Relaxed structures: P63/mmc SrAgP(0001) on P63/mmc BN(0001)

2 cells of SrAgP(0001) on 6 of BN(0001), with [2-1-10] along [1-100]; the film is strained by −1.4% and −1.4% in the plane and +1.1% along its normal. The learned potential PET-MAD placed the film on the substrate, for up to three pairs of terminations. DFT then relaxed up to 6 Å on each side of the interface, with the rest of the substrate held and the rest of the film rigid, and the same atoms of each slab alone.

The interface (12 Ag, 36 B, 36 N, 12 P and 12 Sr atoms), relaxed in r2SCAN+rVV10:
108
Lattice="0 4.3341 0 -7.5069 0 0 0 0 57.6" pbc="T T F"
N -6.239 0.723 7.125
N -3.737 0.723 7.125
N -1.235 0.723 7.125
B -7.49 1.445 7.125
B -4.988 1.445 7.125
B -2.486 1.445 7.125
N -7.49 2.89 7.125
N -4.988 2.89 7.125
N -2.486 2.89 7.125
B -6.239 3.612 7.125
B -3.737 3.612 7.125
B -1.234 3.612 7.125
B -6.265 0.713 10.448
B -3.763 0.713 10.448
B -1.261 0.713 10.448
N -5.014 1.436 10.448
N -2.512 1.436 10.448
N -0.01 1.436 10.448
B -5.014 2.88 10.448
B -2.512 2.88 10.448
B -0.01 2.88 10.448
N -6.266 3.603 10.448
N -3.763 3.603 10.448
N -1.261 3.603 10.448
N -6.256 0.722 13.816
N -3.753 0.722 13.816
N -1.251 0.722 13.816
B -5.005 1.445 13.816
B -2.502 1.445 13.816
B 0 1.445 13.816
N -5.005 2.889 13.816
N -2.502 2.889 13.816
N 0 2.889 13.816
B -6.256 3.612 13.816
B -3.753 3.612 13.816
B -1.251 3.612 13.816
B -6.256 0.722 17.052
B -3.753 0.722 17.052
B -1.251 0.722 17.052
N -5.005 1.445 17.052
N -2.502 1.445 17.052
N 0 1.445 17.052
B -5.005 2.889 17.052
B -2.502 2.889 17.052
B 0 2.889 17.052
N -6.256 3.612 17.052
N -3.753 3.612 17.052
N -1.251 3.612 17.052
N -6.254 0.717 20.352
N -3.752 0.717 20.356
N -1.249 0.718 20.353
B -7.505 1.44 20.353
B -5.003 1.439 20.352
B -2.5 1.44 20.353
N -7.505 2.885 20.352
N -5.003 2.884 20.354
N -2.5 2.885 20.355
B -6.254 3.607 20.353
B -3.752 3.607 20.353
B -1.248 3.608 20.354
B -3.776 0.7 23.622
N -5.023 1.427 23.65
B -5.037 2.873 23.608
B -2.512 2.874 23.603
N -6.278 3.593 23.628
N -3.773 3.587 23.62
N -1.27 3.594 23.631
B -6.282 0.701 23.673
B -1.264 0.702 23.665
N -2.525 1.427 23.656
N -0.02 1.426 23.661
B -0.019 2.868 23.662
Sr -3.755 2.236 26.394
P -5.161 0.072 27.849
Ag -6.523 2.241 27.814
Ag -2.559 0.069 28.17
P -1.422 2.236 28.276
Sr -0.079 0.071 30.108
Sr -3.933 2.237 30.182
Ag -5.14 0.07 32.228
P -2.637 0.07 32.228
P -6.391 2.237 32.228
Ag -1.386 2.237 32.228
Sr -0.135 0.07 34.315
Sr -3.888 2.237 34.315
P -5.14 0.07 36.401
Ag -2.637 0.07 36.401
Ag -6.391 2.237 36.401
P -1.386 2.237 36.401
Sr -0.135 0.07 38.487
Sr -3.888 2.237 38.487
Ag -5.14 0.07 40.573
P -2.637 0.07 40.573
P -6.391 2.237 40.573
Ag -1.386 2.237 40.573
Sr -0.135 0.07 42.66
Sr -3.888 2.237 42.66
P -5.14 0.07 44.746
Ag -2.637 0.07 44.746
Ag -6.391 2.237 44.746
P -1.386 2.237 44.746
Sr -0.092 0.069 46.803
Sr -3.944 2.237 46.848
P -2.609 0.072 48.651
Ag -1.477 2.238 48.828
Ag -5.014 0.068 49.13
P -6.393 2.238 49.057
Sr -0.261 0.074 50.605

The strained slab of P63/mmc SrAgP(0001) alone (12 Ag, 12 P and 12 Sr atoms), relaxed in r2SCAN+rVV10:
36
Lattice="0 4.3341 0 -7.5069 0 0 0 0 38.4" pbc="T T F"
Sr -3.765 2.227 7.082
P -5.147 0.06 8.566
Ag -6.516 2.227 8.565
Ag -2.558 0.061 8.871
P -1.427 2.228 8.983
Sr -0.092 0.061 10.83
Sr -3.928 2.228 10.896
Ag -5.141 0.061 12.94
P -2.639 0.061 12.94
P -6.392 2.228 12.94
Ag -1.387 2.228 12.94
Sr -0.136 0.061 15.026
Sr -3.89 2.228 15.026
P -5.141 0.061 17.112
Ag -2.639 0.061 17.112
Ag -6.392 2.228 17.112
P -1.387 2.228 17.112
Sr -0.136 0.061 19.198
Sr -3.89 2.228 19.198
Ag -5.141 0.061 21.285
P -2.639 0.061 21.285
P -6.392 2.228 21.285
Ag -1.387 2.228 21.285
Sr -0.136 0.061 23.371
Sr -3.89 2.228 23.371
P -5.141 0.061 25.457
Ag -2.639 0.061 25.457
Ag -6.392 2.228 25.457
P -1.387 2.228 25.457
Sr -0.093 0.06 27.515
Sr -3.945 2.227 27.56
P -2.61 0.063 29.362
Ag -1.478 2.228 29.539
Ag -5.016 0.058 29.841
P -6.394 2.228 29.769
Sr -0.262 0.064 31.316

The interface (12 Ag, 36 B, 36 N, 12 P and 12 Sr atoms), relaxed in r2SCAN+rVV10:
108
Lattice="0 4.3341 0 -7.5069 0 0 0 0 60.48" pbc="T T F"
N -6.239 0.723 7.681
N -3.737 0.723 7.681
N -1.235 0.723 7.681
B -7.49 1.445 7.681
B -4.988 1.445 7.681
B -2.486 1.445 7.681
N -7.49 2.89 7.681
N -4.988 2.89 7.681
N -2.486 2.89 7.681
B -6.239 3.612 7.681
B -3.737 3.612 7.681
B -1.234 3.612 7.681
B -6.265 0.713 11.004
B -3.763 0.713 11.004
B -1.261 0.713 11.004
N -5.014 1.436 11.004
N -2.512 1.436 11.004
N -0.01 1.436 11.004
B -5.014 2.88 11.004
B -2.512 2.88 11.004
B -0.01 2.88 11.004
N -6.266 3.603 11.004
N -3.763 3.603 11.004
N -1.261 3.603 11.004
N -6.256 0.722 14.373
N -3.753 0.722 14.373
N -1.251 0.722 14.373
B -5.005 1.445 14.373
B -2.502 1.445 14.373
B 0 1.445 14.373
N -5.005 2.889 14.373
N -2.502 2.889 14.373
N 0 2.889 14.373
B -6.256 3.612 14.373
B -3.753 3.612 14.373
B -1.251 3.612 14.373
B -6.256 0.722 17.608
B -3.753 0.722 17.608
B -1.251 0.722 17.608
N -5.005 1.445 17.608
N -2.502 1.445 17.608
N 0 1.445 17.608
B -5.005 2.889 17.608
B -2.502 2.889 17.608
B 0 2.889 17.608
N -6.256 3.612 17.608
N -3.753 3.612 17.608
N -1.251 3.612 17.608
N -6.253 0.731 20.932
N -3.751 0.731 20.933
N -1.248 0.732 20.937
B -7.503 1.454 20.935
B -5.002 1.454 20.934
B -2.5 1.454 20.937
N -7.504 2.898 20.935
N -5.002 2.898 20.932
N -2.499 2.898 20.937
B -6.253 3.621 20.933
B -3.751 3.621 20.932
B -1.248 3.621 20.936
N -5.013 1.444 24.199
B -5.016 2.884 24.244
B -6.262 0.722 24.251
B -3.764 0.727 24.252
B -1.258 0.722 24.279
N -2.51 1.444 24.262
N -0.007 1.444 24.279
B -2.506 2.887 24.274
B -0.005 2.888 24.272
N -6.263 3.611 24.251
N -3.761 3.611 24.281
N -1.257 3.611 24.29
Ag -3.948 3.567 27.129
P -4.687 1.4 27.831
Sr -5.889 3.564 29.515
Sr -2.366 1.395 29.565
P -7.283 1.394 31.558
Ag -4.771 1.395 31.59
Ag -0.984 3.561 31.555
P -3.49 3.562 31.691
Sr -2.25 1.394 33.7
Sr -6.003 3.561 33.7
Ag -7.255 1.394 35.786
P -4.752 1.394 35.786
Ag -3.501 3.561 35.786
P -0.999 3.561 35.786
Sr -2.25 1.394 37.872
Sr -6.003 3.561 37.872
P -7.255 1.394 39.959
Ag -4.752 1.394 39.959
P -3.501 3.561 39.959
Ag -0.999 3.561 39.959
Sr -2.25 1.394 42.045
Sr -6.003 3.561 42.045
Ag -7.255 1.394 44.131
P -4.752 1.394 44.131
Ag -3.501 3.561 44.131
P -0.999 3.561 44.131
Sr -2.25 1.394 46.217
Sr -6.003 3.561 46.217
P -7.244 1.394 48.237
P -3.514 3.562 48.319
Ag -1.022 3.56 48.271
Ag -4.736 1.394 48.366
Sr -6.107 3.558 50.317
Sr -2.139 1.394 50.41
P -0.941 3.566 52.12
Ag -0.161 1.398 52.755

The strained slab of P63/mmc SrAgP(0001) alone (12 Ag, 12 P and 12 Sr atoms), relaxed in r2SCAN+rVV10:
36
Lattice="0 4.3341 0 -7.5069 0 0 0 0 40.32" pbc="T T F"
Ag -3.923 3.552 7.401
P -4.679 1.385 8.005
Sr -5.901 3.552 9.713
Sr -2.376 1.384 9.768
P -7.292 1.384 11.751
Ag -4.781 1.385 11.796
Ag -0.993 3.551 11.763
P -3.501 3.551 11.899
Sr -2.257 1.384 13.902
Sr -6.011 3.551 13.902
Ag -7.262 1.384 15.989
P -4.76 1.384 15.989
Ag -3.509 3.551 15.989
P -1.006 3.551 15.989
Sr -2.257 1.384 18.075
Sr -6.011 3.551 18.075
P -7.262 1.384 20.161
Ag -4.76 1.384 20.161
P -3.509 3.551 20.161
Ag -1.006 3.551 20.161
Sr -2.257 1.384 22.248
Sr -6.011 3.551 22.248
Ag -7.262 1.384 24.334
P -4.76 1.384 24.334
Ag -3.509 3.551 24.334
P -1.006 3.551 24.334
Sr -2.257 1.384 26.42
Sr -6.011 3.551 26.42
P -7.251 1.385 28.439
P -3.521 3.552 28.522
Ag -1.03 3.55 28.474
Ag -4.743 1.385 28.569
Sr -6.114 3.548 30.52
Sr -2.146 1.384 30.613
P -0.948 3.557 32.323
Ag -0.169 1.389 32.958
